Relaxed structures from a DFT study of an O vacancy near the interface of amorphous HfO2 on amorphous In2O3

They can include metastable forms and reference structures, such as a clean host or a free molecule. Learned potentials proposed many of the starting structures, and made any amorphous part.

A reaction's end (HHf40In52O157, charge +1), relaxed in r2SCAN:
250
Lattice="11 0 0 0 11 0 0 0 26.2338" pbc="T T T"
O 10.976 9.595 0.047
Hf 5.379 5.468 0.158
Hf 7.738 8.187 0.236
O 5.838 9.572 0.194
O 9.552 7.26 0.309
O 1.286 1.064 0.446
O 10.915 4.635 0.421
O 3.813 6.573 0.549
In 9.754 0.198 0.656
O 7.674 0.891 0.699
In 1.714 5.789 0.757
O 2.659 3.815 1.047
O 2.845 9.774 1.091
In 5.696 0.43 1.346
O 3.813 1.391 1.527
In 0.687 3.002 1.456
In 4.355 8.373 1.492
O 8.689 9.452 1.665
O 9.884 1.953 1.842
O 6.516 7.546 1.803
In 10.715 8.432 1.946
In 7.929 2.947 2.012
O 5.54 4.764 2.001
O 1.51 7.396 2.17
In 2.162 0.238 2.433
O 6.099 2.121 2.587
In 4.207 3.178 2.66
O 8.231 4.834 2.92
O 0.977 4.87 2.878
O 0.211 10.303 3.054
O 5.589 10.252 3.165
O 1.353 2.018 3.265
In 7.408 9.168 3.297
In 6.474 6.015 3.416
O 4.241 7.547 3.455
In 10.101 5.408 3.609
O 9.973 7.527 3.738
In 10.26 1.443 3.896
In 2.349 6.521 3.857
O 8.233 2.072 4.047
O 3.48 4.563 4.157
In 6.335 0.994 4.525
O 2.675 10.614 4.473
O 4.348 2.044 4.604
O 7.117 7.609 4.56
O 10.408 3.464 4.685
In 1.551 3.663 4.65
In 4.215 9.092 4.902
O 7.894 10.475 4.874
In 0.792 9.669 5.055
O 2.223 8.119 5.343
O 6.416 5.017 5.37
In 8.297 3.603 5.532
O 1.268 5.632 5.574
O 10.683 0.514 5.685
O 9.226 5.524 5.666
In 8.935 7.563 5.657
In 4.792 3.743 5.795
In 3.199 0.916 6.113
O 5.085 10.711 6.148
O 6.692 2.388 6.207
O 1.812 2.585 6.415
O 10.351 8.933 6.46
In 8.957 10.579 6.64
O 4.61 7.933 6.673
In 10.752 4.984 7.03
In 2.634 6.766 7.034
In 6.03 6.35 7.124
O 4.184 5.216 7.222
O 7.578 7.91 7.21
O 4.206 2.36 7.44
O 9.632 3.132 7.396
In 0.322 1.6 7.527
O 1.872 10.912 7.573
In 5.99 1.373 7.864
In 5.723 9.33 7.912
O 1.576 5.047 8.134
O 7.389 10.769 8.069
O 10.088 6.497 8.316
O 10.103 0.116 8.381
In 2.964 3.62 8.535
O 7.288 5.143 8.575
O 1.69 7.72 8.607
In 0.345 9.278 8.573
O 4.696 10.959 9
In 8.261 7.168 9.099
O 5.939 7.624 9.125
O 1.506 2.165 9.349
In 8.693 3.481 9.33
In 2.65 0.336 9.586
O 6.624 2.376 9.595
In 0.705 6.069 9.726
O 9.553 8.865 9.703
O 10.456 4.349 9.946
In 8.615 10.801 9.994
O 4.045 4.179 10.177
In 6.036 4.485 10.161
O 1.333 9.986 10.44
O 9.328 1.797 10.626
O 6.668 9.992 10.835
In 5.577 0.808 10.863
In 0.354 2.88 11.081
O 7.92 7.297 11.195
In 5.673 7.985 11.177
O 3.595 1.103 11.334
O 7.836 4.253 11.288
O 3.566 7.412 11.255
O 1.662 4.726 11.527
O 0.459 7.15 11.461
O 5.733 5.876 11.738
In 9.688 8.264 11.82
In 2 8.599 11.853
In 3.653 5.396 11.96
O 9.031 10.28 12.067
In 8.282 2.578 12.425
O 6.729 1.183 12.502
O 0.963 1.589 12.739
In 7.674 5.845 12.739
O 10.231 3.669 12.866
In 3.049 2.201 13.037
In 0.228 5.499 12.954
O 4.445 3.68 13.119
O 5.832 8.659 13.201
In 7.192 10.245 13.216
O 0.214 9.046 13.305
In 10.507 10.996 13.308
O 9.507 6.779 13.414
O 3.118 9.043 13.562
O 9.275 1.558 14.016
O 7.207 3.48 14.169
O 1.595 3.932 14.235
O 3.983 6.067 14.171
O 3.655 0.983 14.606
Hf 0.128 2.65 14.606
O 6.721 6.011 14.578
Hf 4.53 8.075 14.722
O 8.736 9.262 14.688
Hf 5.4 4.309 14.798
O 0.788 6.429 14.751
In 2.244 10.4 14.836
O 6.899 0.34 15.145
O 0.509 0.532 15.14
Hf 10.447 8.018 15.124
Hf 2.435 5.496 15.529
Hf 7.944 2.198 15.609
O 9.691 3.638 15.651
O 1.203 8.806 15.751
O 3.595 3.839 15.934
O 6.178 8.406 15.861
O 3.865 9.734 16.096
Hf 4.933 0.602 16.191
O 5.908 2.59 16.26
O 9.248 6.53 16.285
O 3.356 7.164 16.35
Hf 7.16 6.817 16.439
Hf 8.081 10.054 16.477
O 9.136 0.815 16.593
O 0.888 2.432 16.615
O 5.711 5.343 16.707
O 10.056 9.379 16.917
Hf 9.411 4.73 17.294
Hf 0.091 0.727 17.385
O 1.755 5.049 17.389
Hf 2.291 8.497 17.405
O 8.053 3.222 17.472
O 6.257 10.686 17.474
O 3.663 1.153 17.622
Hf 2.579 3.1 17.634
O 7.838 8.349 17.782
O 1.541 10.387 17.886
Hf 6.252 3.97 17.995
O 0.677 7.473 18.18
O 7.656 5.601 18.257
O 4.41 3.421 18.552
O 10.62 4.43 18.803
Hf 9.911 8.591 18.805
O 8.478 10.353 18.846
O 10.089 1.51 19.041
O 1.504 1.636 18.956
Hf 6.577 9.646 19.122
O 3.183 8.983 19.256
Hf 2.924 0.118 19.355
Hf 1.228 5.795 19.386
O 5.852 7.81 19.456
O 2.135 3.853 19.641
O 3.19 6.189 19.64
O 9.103 7.125 19.91
O 4.976 10.741 19.854
Hf 0.249 2.887 20.119
O 6.151 4.436 20.093
Hf 7.167 6.364 20.224
O 10.505 9.836 20.269
Hf 8.96 0.558 20.436
Hf 4.092 3.665 20.507
O 7.226 1.759 20.601
Hf 4.051 7.602 20.581
O 0.561 7.357 20.717
O 3.663 1.681 20.799
O 7.164 10.213 21.092
O 0.301 4.869 21.205
O 1.947 10.696 21.214
O 9.605 2.44 21.341
O 8.429 5.099 21.342
Hf 5.609 0.75 21.485
O 5.519 6.574 21.609
Hf 7.467 3.437 21.834
Hf 0.875 9.046 21.751
Hf 9.919 6.495 21.852
O 1.087 2.393 21.989
O 3.211 4.683 21.992
O 7.835 7.562 21.991
O 2.816 7.967 22.129
O 5.375 2.816 22.15
O 9.344 0.077 22.395
O 10.032 8.488 22.662
O 4.301 10.833 22.677
Hf 2.541 1.018 22.773
Hf 8.077 9.497 22.879
Hf 1.329 4.402 23.027
Hf 10.296 1.728 23.267
O 6.511 4.67 23.296
O 0.57 6.387 23.3
Hf 6.628 6.683 23.438
O 8.285 2.712 23.49
O 6.775 0.292 23.621
Hf 4.45 4.312 23.607
O 6.211 8.727 23.662
O 0.918 0.538 23.847
O 2.914 2.8 23.8
O 9.08 6.279 23.922
O 1.175 8.981 23.853
O 10.781 3.588 24.024
Hf 2.652 7.247 24.096
O 4.684 6.301 24.169
O 2.531 5.19 24.48
Hf 5.084 10.198 24.515
Hf 10.491 7.858 24.717
O 8.624 9.05 24.817
O 3.329 0.444 24.853
O 3.542 8.894 24.906
O 9.411 1.093 25.03
Hf 7.502 1.724 25.066
In 9.388 4.685 25.271
O 4.885 3.721 25.516
Hf 1.843 10.151 25.51
H 5.568 1.066 25.597
O 6.891 6.544 25.567
O 1.271 7.333 25.646
In 3.144 2.279 25.902
O 7.851 3.541 26.131

A reaction's end (HHf40In52O157, charge +1), relaxed in r2SCAN:
250
Lattice="11 0 0 0 11 0 0 0 26.2338" pbc="T T T"
O 6.178 9.585 0.033
Hf 7.733 8.165 0.24
Hf 5.47 5.641 0.281
O 9.641 7.281 0.355
O 1.178 1.081 0.516
O 10.767 4.63 0.462
O 3.737 6.453 0.602
In 10.122 0.18 0.826
In 1.633 5.771 0.813
O 2.466 3.812 0.946
O 3.036 9.944 1.046
In 5.304 0.151 1.29
O 3.805 1.542 1.533
O 6.195 7.232 1.482
In 0.492 3.052 1.589
O 8.676 9.535 1.559
In 3.989 8.199 1.758
In 10.788 8.384 1.907
O 9.671 1.921 1.954
In 7.573 3.181 2.041
O 5.593 4.4 1.973
O 1.775 7.556 2.158
O 6.805 1.032 2.407
In 2.142 0.326 2.456
O 8.104 5.172 2.645
In 3.801 3.314 2.657
O 0.895 5.04 2.851
O 5.196 9.766 2.948
O 0.219 10.331 2.867
O 1.623 2.251 3.184
In 7.35 9.748 3.169
In 6.339 6.232 3.433
In 9.938 5.459 3.526
O 4.296 7.257 3.654
O 10.261 7.563 3.762
In 9.665 1.537 4.037
In 2.211 6.546 3.956
O 7.827 2.698 4.08
O 3.312 4.622 4.234
O 7.307 7.957 4.178
O 4.449 2.212 4.457
O 10.275 3.517 4.537
O 2.637 10.694 4.46
In 6.306 1.243 4.616
In 1.369 3.708 4.711
O 8.089 10.96 4.75
In 4.201 9.108 4.877
In 0.733 9.761 4.979
O 2.198 8.207 5.333
O 6.346 5.254 5.378
In 8.914 7.729 5.498
O 10.651 0.64 5.628
O 1.195 5.684 5.639
O 9.212 5.682 5.627
In 4.72 3.896 5.776
In 8.139 3.9 5.784
O 5.128 10.83 6.015
In 3.188 0.976 6.099
O 1.796 2.63 6.407
O 6.619 2.591 6.351
O 10.325 9.034 6.426
O 4.58 8.067 6.708
In 8.959 10.653 6.692
In 10.713 5.154 7.076
In 2.613 6.87 7.065
O 7.559 8.01 7.096
In 5.974 6.465 7.207
O 4.149 5.32 7.256
O 4.162 2.439 7.395
O 9.624 3.288 7.409
In 0.32 1.682 7.534
O 1.864 10.987 7.595
In 5.718 9.454 7.897
In 5.954 1.506 7.953
O 7.372 10.878 8.074
O 1.564 5.123 8.165
O 10.106 0.218 8.401
O 10.089 6.599 8.399
In 2.957 3.697 8.551
O 7.301 5.208 8.566
O 1.687 7.808 8.644
In 0.364 9.381 8.582
O 4.687 0.05 9.006
In 8.252 7.305 9.056
O 5.996 7.733 9.108
O 1.506 2.241 9.367
In 8.732 3.575 9.391
In 2.643 0.415 9.616
O 6.624 2.439 9.688
O 9.55 8.968 9.694
In 0.731 6.137 9.763
O 10.476 4.437 10.048
In 8.609 10.89 10.022
O 4.065 4.236 10.183
In 6.061 4.537 10.175
O 1.329 10.061 10.483
O 9.349 1.867 10.661
In 5.57 0.877 10.932
O 6.653 10.055 10.869
In 0.386 2.919 11.115
O 7.937 7.375 11.183
O 3.592 7.454 11.233
In 5.682 8.051 11.176
O 7.853 4.309 11.341
O 3.587 1.153 11.385
O 0.492 7.205 11.493
O 1.698 4.763 11.579
O 5.751 5.944 11.729
In 9.717 8.312 11.803
In 2.039 8.649 11.845
In 3.685 5.434 11.973
O 9.052 10.316 12.082
O 6.767 1.214 12.549
In 8.31 2.623 12.468
In 7.684 5.937 12.725
O 0.979 1.599 12.759
O 10.27 3.686 12.924
In 0.232 5.529 12.948
In 3.063 2.25 13.105
O 4.514 3.691 13.121
O 5.872 8.659 13.228
In 7.218 10.261 13.222
In 10.558 0.021 13.287
O 0.241 9.068 13.331
O 9.532 6.815 13.409
O 3.158 9.03 13.573
O 9.312 1.558 14.041
O 7.252 3.463 14.234
O 3.999 6.062 14.173
O 1.681 3.865 14.253
O 3.689 0.975 14.636
Hf 0.165 2.639 14.628
O 6.735 6.008 14.572
Hf 4.57 8.057 14.732
O 8.748 9.227 14.7
Hf 5.451 4.288 14.806
O 0.807 6.377 14.776
In 2.278 10.38 14.844
Hf 10.48 8.008 15.114
O 6.938 0.315 15.17
O 0.547 0.514 15.157
Hf 2.474 5.464 15.532
Hf 7.992 2.164 15.641
O 9.74 3.613 15.694
O 1.252 8.766 15.754
O 6.209 8.374 15.896
O 3.65 3.812 15.953
O 3.902 9.704 16.109
Hf 4.976 0.568 16.203
O 5.954 2.548 16.301
O 9.281 6.494 16.298
Hf 7.199 6.781 16.441
O 3.402 7.122 16.37
Hf 8.122 10.019 16.478
O 9.187 0.77 16.607
O 0.936 2.402 16.643
O 5.763 5.306 16.715
O 10.096 9.317 16.903
Hf 9.455 4.704 17.325
Hf 0.141 0.69 17.387
O 1.809 5.007 17.405
Hf 2.328 8.454 17.408
O 8.108 3.182 17.508
O 6.301 10.649 17.491
Hf 2.632 3.056 17.639
O 3.712 1.105 17.652
O 7.882 8.3 17.797
O 1.58 10.341 17.898
Hf 6.297 3.921 17.996
O 0.723 7.421 18.196
O 7.69 5.56 18.272
O 4.461 3.375 18.566
O 10.674 4.376 18.829
Hf 9.943 8.53 18.784
O 8.543 10.303 18.831
O 1.55 1.577 18.979
O 10.134 1.459 19.054
Hf 6.635 9.581 19.111
O 3.209 8.915 19.281
Hf 2.972 0.057 19.364
Hf 1.295 5.732 19.387
O 5.91 7.743 19.485
O 2.187 3.788 19.658
O 3.258 6.113 19.662
O 9.174 7.047 19.903
O 5.024 10.651 19.877
Hf 0.299 2.825 20.129
O 6.219 4.352 20.118
Hf 7.224 6.298 20.235
O 10.551 9.753 20.274
Hf 9.033 0.474 20.444
Hf 4.145 3.588 20.516
O 7.292 1.686 20.604
Hf 4.114 7.534 20.594
O 0.645 7.262 20.739
O 3.703 1.612 20.812
O 7.257 10.129 21.05
O 0.356 4.785 21.233
O 1.993 10.632 21.239
O 8.491 5.014 21.334
O 9.677 2.347 21.377
Hf 5.691 0.662 21.49
O 5.563 6.479 21.645
Hf 0.935 8.961 21.74
Hf 7.495 3.375 21.805
Hf 9.985 6.411 21.847
O 1.121 2.314 22.028
O 3.269 4.607 22.003
O 7.902 7.473 21.975
O 5.425 2.739 22.161
O 2.894 7.879 22.157
O 9.421 10.997 22.426
O 10.104 8.401 22.653
O 4.354 10.795 22.69
Hf 2.61 0.956 22.77
Hf 8.128 9.399 22.848
Hf 1.361 4.333 23.052
Hf 10.373 1.634 23.286
O 6.561 4.586 23.304
O 0.614 6.293 23.334
O 6.866 0.184 23.458
O 8.335 2.614 23.477
Hf 6.726 6.615 23.461
Hf 4.489 4.29 23.602
O 6.248 8.658 23.609
O 2.966 2.756 23.818
O 1.251 8.879 23.836
O 0.973 0.459 23.88
O 9.137 6.167 23.889
O 10.825 3.483 24.083
Hf 2.736 7.189 24.122
O 4.802 6.229 24.316
O 2.63 5.138 24.44
Hf 5.196 10.198 24.514
Hf 10.532 7.771 24.721
O 3.331 0.405 24.846
O 8.643 8.863 24.766
Hf 7.588 1.568 24.948
O 3.63 8.849 24.92
O 9.401 0.885 25.198
In 9.308 4.579 25.259
Hf 1.925 10.047 25.438
O 7.101 6.401 25.519
O 5.742 1.115 25.637
O 4.903 3.705 25.604
O 1.337 7.27 25.652
H 5.431 2.895 25.778
In 2.953 2.224 25.899
O 7.817 3.288 26.126
O 0.093 9.51 26.23

A reaction's end (HHf40In52O157, charge +1), relaxed in HSE06:
250
Lattice="11 0 0 0 11 0 0 0 26.2338" pbc="T T T"
O 10.973 9.605 0.075
Hf 5.353 5.504 0.172
O 5.805 9.578 0.209
O 9.543 7.275 0.341
Hf 7.729 8.174 0.26
O 1.313 1.085 0.443
O 10.921 4.601 0.418
O 3.779 6.588 0.561
In 9.721 0.176 0.662
O 7.668 0.868 0.692
In 1.691 5.773 0.783
O 2.652 3.811 1.051
O 2.827 9.79 1.099
In 5.693 0.444 1.35
O 3.818 1.406 1.545
In 0.689 2.979 1.451
In 4.321 8.383 1.492
O 8.667 9.442 1.694
O 6.475 7.523 1.789
O 9.887 1.916 1.853
In 7.949 2.936 2.007
O 5.532 4.785 2.012
In 10.709 8.429 1.963
O 1.484 7.371 2.179
In 2.156 0.243 2.44
O 6.117 2.138 2.576
In 4.223 3.193 2.657
O 8.266 4.83 2.875
O 0.966 4.855 2.883
O 0.224 10.281 3.066
O 5.609 10.304 3.169
O 1.337 2.015 3.264
In 7.38 9.201 3.316
In 6.545 5.993 3.396
O 4.179 7.636 3.459
In 10.109 5.396 3.613
O 10.005 7.5 3.751
In 10.264 1.47 3.913
In 2.338 6.544 3.868
O 8.242 2.104 4.058
O 3.47 4.572 4.148
In 6.34 1.024 4.521
O 7.164 7.599 4.514
O 2.655 10.639 4.494
O 4.368 2.076 4.607
In 1.559 3.669 4.639
O 10.421 3.471 4.709
In 4.168 9.119 4.933
O 7.873 10.499 4.888
In 0.778 9.682 5.058
O 6.42 5.03 5.366
O 2.198 8.132 5.365
In 8.307 3.6 5.564
O 1.286 5.632 5.579
In 8.947 7.552 5.646
O 10.668 0.521 5.686
O 9.23 5.516 5.661
In 4.791 3.775 5.785
In 3.203 0.946 6.112
O 5.056 10.727 6.149
O 6.699 2.396 6.211
O 1.802 2.58 6.395
O 10.331 8.946 6.447
In 8.952 10.583 6.638
O 4.61 7.96 6.682
In 10.763 4.988 7.015
In 2.626 6.776 7.037
In 6.023 6.37 7.127
O 4.183 5.251 7.201
O 7.583 7.878 7.188
O 4.208 2.4 7.43
O 9.646 3.152 7.418
In 0.33 1.602 7.527
O 1.877 10.943 7.588
In 5.987 1.396 7.861
In 5.713 9.36 7.911
O 1.571 5.048 8.141
O 7.383 10.782 8.052
O 10.068 6.463 8.317
O 10.104 0.122 8.373
In 2.966 3.637 8.541
O 7.278 5.154 8.592
O 1.651 7.718 8.584
In 0.358 9.309 8.583
O 4.7 10.988 8.989
In 8.261 7.181 9.083
O 5.954 7.668 9.118
In 8.707 3.501 9.348
O 1.515 2.182 9.353
In 2.662 0.361 9.588
O 6.618 2.383 9.592
In 0.678 6.077 9.715
O 9.566 8.874 9.694
O 10.455 4.359 9.985
In 8.619 10.802 9.992
O 4.055 4.214 10.158
In 6.044 4.482 10.166
O 1.38 9.984 10.426
O 9.321 1.804 10.621
O 6.684 10.005 10.805
In 5.6 0.807 10.852
In 0.369 2.898 11.093
O 7.937 7.302 11.176
In 5.682 7.99 11.167
O 3.627 1.115 11.319
O 7.83 4.245 11.304
O 3.582 7.42 11.267
O 0.468 7.16 11.448
O 1.67 4.74 11.541
O 5.743 5.886 11.722
In 9.698 8.267 11.81
In 2.008 8.596 11.843
In 3.661 5.404 11.949
O 9.041 10.275 12.067
In 8.288 2.572 12.429
O 6.752 1.165 12.487
O 0.984 1.6 12.73
In 7.681 5.862 12.716
O 10.242 3.672 12.871
In 3.076 2.175 13.028
In 0.236 5.502 12.952
O 4.424 3.687 13.112
O 5.826 8.685 13.178
In 7.203 10.244 13.216
In 10.513 0 13.305
O 0.206 9.055 13.297
O 9.515 6.778 13.388
O 3.103 9.061 13.549
O 9.288 1.555 14.01
O 7.193 3.436 14.17
O 3.99 6.071 14.168
O 1.583 3.951 14.253
O 3.659 0.979 14.605
Hf 0.133 2.653 14.601
O 6.75 5.975 14.558
O 0.793 6.441 14.737
Hf 4.515 8.082 14.706
O 8.732 9.25 14.689
Hf 5.407 4.302 14.787
In 2.248 10.4 14.84
O 6.908 0.331 15.146
O 0.523 0.535 15.125
Hf 10.45 8.017 15.113
Hf 2.438 5.495 15.521
Hf 7.95 2.187 15.612
O 9.687 3.617 15.659
O 6.166 8.375 15.832
O 1.197 8.818 15.751
O 3.605 3.846 15.932
O 3.866 9.735 16.084
Hf 4.939 0.597 16.193
O 5.914 2.577 16.269
O 9.246 6.512 16.278
O 3.342 7.179 16.329
Hf 7.164 6.805 16.421
Hf 8.089 10.044 16.476
O 9.148 0.8 16.592
O 0.897 2.428 16.611
O 5.725 5.329 16.684
O 10.045 9.346 16.919
Hf 9.406 4.719 17.294
Hf 0.1 0.734 17.384
O 1.766 5.048 17.384
Hf 2.283 8.5 17.403
O 8.048 3.216 17.472
O 6.261 10.669 17.467
O 3.667 1.144 17.622
Hf 2.586 3.102 17.629
O 7.818 8.341 17.772
O 1.536 10.385 17.894
Hf 6.25 3.964 17.987
O 0.678 7.47 18.183
O 7.648 5.593 18.252
O 4.413 3.414 18.555
O 10.625 4.422 18.795
Hf 9.907 8.582 18.814
O 1.514 1.639 18.949
O 8.481 10.334 18.85
O 10.103 1.493 19.044
Hf 6.578 9.637 19.119
O 3.191 8.987 19.245
Hf 2.928 0.115 19.358
Hf 1.227 5.79 19.381
O 5.851 7.809 19.476
O 2.142 3.852 19.635
O 3.176 6.21 19.639
O 9.078 7.13 19.918
O 4.985 10.733 19.86
Hf 0.257 2.88 20.117
O 6.15 4.426 20.092
Hf 7.159 6.356 20.235
O 10.499 9.827 20.279
Hf 8.972 0.539 20.443
Hf 4.098 3.645 20.51
O 7.236 1.747 20.622
Hf 4.042 7.61 20.586
O 0.533 7.356 20.711
O 3.668 1.664 20.804
O 7.173 10.201 21.094
O 0.302 4.859 21.195
O 1.946 10.683 21.22
O 9.627 2.407 21.342
O 8.426 5.09 21.343
Hf 5.622 0.734 21.492
O 5.506 6.574 21.612
Hf 7.455 3.433 21.84
Hf 0.866 9.036 21.765
Hf 9.914 6.488 21.858
O 1.099 2.39 21.988
O 3.218 4.662 21.986
O 7.831 7.538 22.018
O 5.377 2.804 22.148
O 2.796 7.969 22.131
O 9.343 0.06 22.404
O 10.022 8.471 22.674
O 4.304 10.835 22.685
Hf 2.551 1.018 22.769
Hf 8.07 9.485 22.891
Hf 1.333 4.395 23.011
Hf 10.302 1.713 23.266
O 6.497 4.67 23.289
O 0.586 6.385 23.275
Hf 6.597 6.683 23.448
O 8.288 2.696 23.483
O 6.77 0.278 23.63
Hf 4.438 4.311 23.619
O 6.199 8.727 23.662
O 0.93 0.529 23.842
O 2.925 2.792 23.811
O 1.151 8.966 23.877
O 10.789 3.573 24.011
O 9.121 6.254 23.953
Hf 2.62 7.244 24.104
O 4.671 6.302 24.185
O 2.535 5.185 24.451
Hf 5.069 10.189 24.525
Hf 10.475 7.838 24.73
O 8.608 9.025 24.828
O 3.335 0.449 24.86
O 3.51 8.902 24.907
O 9.419 1.076 25.032
Hf 7.515 1.708 25.063
In 9.411 4.643 25.264
O 4.879 3.75 25.533
Hf 1.829 10.176 25.513
H 5.566 1.081 25.602
O 6.882 6.544 25.564
O 1.239 7.281 25.648
In 3.155 2.28 25.915
O 7.893 3.505 26.131

A reaction's end (HHf40In52O157, charge +1), relaxed in HSE06:
250
Lattice="11 0 0 0 11 0 0 0 26.2338" pbc="T T T"
O 0.094 9.507 0.015
O 6.157 9.591 0.043
Hf 5.457 5.655 0.291
Hf 7.729 8.175 0.254
O 9.627 7.305 0.386
O 1.18 1.076 0.523
O 10.783 4.604 0.465
O 3.731 6.469 0.614
In 10.123 0.173 0.831
In 1.635 5.758 0.829
O 2.475 3.803 0.942
O 3.017 9.928 1.06
In 5.339 0.175 1.3
O 3.807 1.527 1.529
O 6.196 7.231 1.498
In 0.503 3.042 1.603
O 8.64 9.572 1.571
In 3.984 8.208 1.766
In 10.801 8.373 1.918
O 9.706 1.892 1.978
O 5.581 4.413 1.979
In 7.549 3.196 2.056
O 1.768 7.535 2.163
O 6.766 1.151 2.408
In 2.146 0.319 2.459
In 3.804 3.302 2.654
O 8.096 5.161 2.657
O 0.894 5.036 2.847
O 0.249 10.292 2.876
O 5.226 9.794 2.951
O 1.659 2.255 3.172
In 7.354 9.719 3.207
In 6.34 6.235 3.44
In 9.934 5.437 3.52
O 4.291 7.295 3.658
O 10.23 7.528 3.739
In 2.215 6.549 3.957
In 9.651 1.569 4.057
O 7.847 2.726 4.112
O 3.313 4.631 4.216
O 7.316 7.937 4.192
O 4.457 2.243 4.465
O 10.313 3.522 4.522
O 2.634 10.706 4.474
In 6.305 1.275 4.616
In 1.388 3.709 4.697
O 8.062 10.978 4.743
In 4.188 9.129 4.887
In 0.731 9.775 4.978
O 2.189 8.211 5.327
O 6.327 5.269 5.388
In 8.921 7.705 5.501
O 10.631 0.645 5.624
O 1.214 5.681 5.641
O 9.216 5.663 5.618
In 4.703 3.92 5.778
In 8.106 3.921 5.818
O 5.107 10.854 6.011
In 3.189 0.992 6.107
O 1.78 2.614 6.385
O 6.599 2.607 6.359
O 10.303 9.047 6.39
O 4.578 8.102 6.716
In 8.954 10.658 6.68
In 10.722 5.146 7.051
In 2.599 6.883 7.056
O 7.565 7.977 7.092
O 4.134 5.357 7.24
In 5.957 6.491 7.217
O 4.147 2.473 7.401
O 9.623 3.307 7.424
In 0.322 1.684 7.533
O 1.865 0.013 7.617
In 5.707 9.482 7.903
In 5.941 1.526 7.956
O 7.365 10.889 8.052
O 1.548 5.122 8.173
O 10.103 0.221 8.389
O 10.052 6.549 8.389
In 2.952 3.72 8.567
O 7.283 5.211 8.583
O 1.635 7.806 8.606
In 0.382 9.424 8.596
O 4.684 0.072 9.002
In 8.25 7.318 9.045
O 6 7.769 9.104
O 1.506 2.258 9.375
In 8.749 3.606 9.406
In 2.655 0.448 9.627
O 6.597 2.44 9.695
In 0.689 6.154 9.738
O 9.566 8.973 9.686
In 8.608 10.89 10.017
O 10.473 4.455 10.103
O 4.071 4.279 10.168
In 6.065 4.53 10.182
O 1.378 10.059 10.471
O 9.338 1.877 10.649
O 6.662 10.07 10.843
In 5.582 0.88 10.932
In 0.398 2.933 11.128
O 7.952 7.381 11.167
O 3.607 7.465 11.247
In 5.69 8.057 11.169
O 3.609 1.181 11.383
O 7.847 4.3 11.354
O 0.501 7.213 11.473
O 1.711 4.764 11.605
O 5.762 5.954 11.714
In 9.725 8.315 11.792
In 2.046 8.645 11.839
In 3.693 5.444 11.964
O 9.059 10.311 12.078
O 6.789 1.198 12.538
In 8.316 2.615 12.469
O 0.984 1.599 12.749
In 7.69 5.948 12.703
O 10.283 3.688 12.934
In 0.235 5.533 12.932
In 3.073 2.25 13.113
O 4.505 3.701 13.115
O 5.863 8.687 13.21
In 7.228 10.26 13.22
In 10.562 0.022 13.285
O 0.23 9.072 13.32
O 9.54 6.813 13.382
O 3.142 9.049 13.562
O 9.322 1.552 14.035
O 7.245 3.426 14.233
O 4.006 6.069 14.168
O 1.696 3.847 14.266
O 3.69 0.976 14.638
Hf 0.17 2.637 14.623
O 6.767 5.976 14.553
Hf 4.555 8.067 14.718
O 8.746 9.21 14.701
Hf 5.463 4.284 14.794
O 0.811 6.371 14.756
In 2.282 10.384 14.848
O 0.558 0.515 15.146
Hf 10.482 8.002 15.1
O 6.947 0.305 15.17
Hf 2.48 5.459 15.521
Hf 8 2.153 15.642
O 9.739 3.59 15.703
O 1.246 8.772 15.747
O 6.196 8.344 15.87
O 3.666 3.822 15.955
O 3.901 9.705 16.097
Hf 4.983 0.565 16.203
O 5.962 2.534 16.308
O 9.282 6.474 16.293
O 3.387 7.132 16.349
Hf 7.204 6.77 16.424
Hf 8.13 10.009 16.476
O 9.198 0.756 16.605
O 0.945 2.397 16.641
O 5.781 5.293 16.694
O 10.087 9.286 16.903
Hf 9.452 4.691 17.325
Hf 0.149 0.696 17.387
O 1.817 5.003 17.397
Hf 2.318 8.456 17.402
O 8.104 3.176 17.508
O 6.305 10.63 17.482
Hf 2.64 3.058 17.633
O 3.717 1.097 17.651
O 7.867 8.293 17.787
O 1.578 10.34 17.9
Hf 6.297 3.916 17.988
O 0.723 7.418 18.2
O 7.685 5.552 18.269
O 4.465 3.369 18.569
O 10.68 4.369 18.823
Hf 9.936 8.521 18.79
O 8.546 10.286 18.835
O 1.562 1.578 18.973
O 10.148 1.444 19.058
Hf 6.637 9.573 19.108
O 3.217 8.918 19.265
Hf 2.977 0.055 19.364
Hf 1.293 5.728 19.382
O 5.911 7.743 19.499
O 2.193 3.788 19.65
O 3.246 6.128 19.663
O 9.151 7.052 19.912
O 5.033 10.644 19.883
Hf 0.308 2.818 20.127
O 6.217 4.344 20.117
Hf 7.218 6.292 20.243
O 10.547 9.744 20.281
Hf 9.044 0.459 20.451
Hf 4.149 3.572 20.516
O 7.303 1.678 20.627
Hf 4.107 7.541 20.593
O 0.62 7.257 20.737
O 3.709 1.598 20.814
O 7.266 10.121 21.051
O 0.356 4.774 21.226
O 1.995 10.619 21.245
O 8.487 5.006 21.337
O 9.706 2.312 21.378
Hf 5.703 0.65 21.495
O 5.552 6.484 21.643
Hf 7.478 3.377 21.813
Hf 0.927 8.95 21.75
Hf 9.979 6.403 21.857
O 1.137 2.313 22.03
O 3.27 4.582 22.001
O 7.899 7.451 22.001
O 5.424 2.73 22.158
O 2.875 7.88 22.152
O 9.421 10.981 22.434
O 10.097 8.383 22.665
O 4.359 10.803 22.699
Hf 2.616 0.952 22.769
Hf 8.123 9.391 22.858
Hf 1.364 4.324 23.04
Hf 10.379 1.618 23.284
O 6.545 4.589 23.299
O 0.627 6.288 23.313
O 6.866 0.176 23.468
O 8.339 2.606 23.472
Hf 6.692 6.62 23.47
Hf 4.476 4.282 23.613
O 6.24 8.663 23.608
O 2.971 2.744 23.838
O 0.981 0.449 23.874
O 9.168 6.144 23.928
O 1.232 8.862 23.853
O 10.834 3.466 24.075
Hf 2.709 7.183 24.12
O 4.782 6.226 24.315
O 2.629 5.131 24.421
Hf 5.188 10.198 24.523
Hf 10.518 7.754 24.734
O 8.638 8.853 24.774
O 3.332 0.398 24.856
O 3.608 8.849 24.914
Hf 7.595 1.571 24.951
O 9.402 0.882 25.206
In 9.344 4.537 25.258
Hf 1.923 10.044 25.446
O 7.069 6.433 25.519
O 5.754 1.12 25.64
O 4.926 3.717 25.607
O 1.313 7.228 25.654
H 5.43 2.896 25.784
In 2.942 2.205 25.91
O 7.852 3.278 26.137
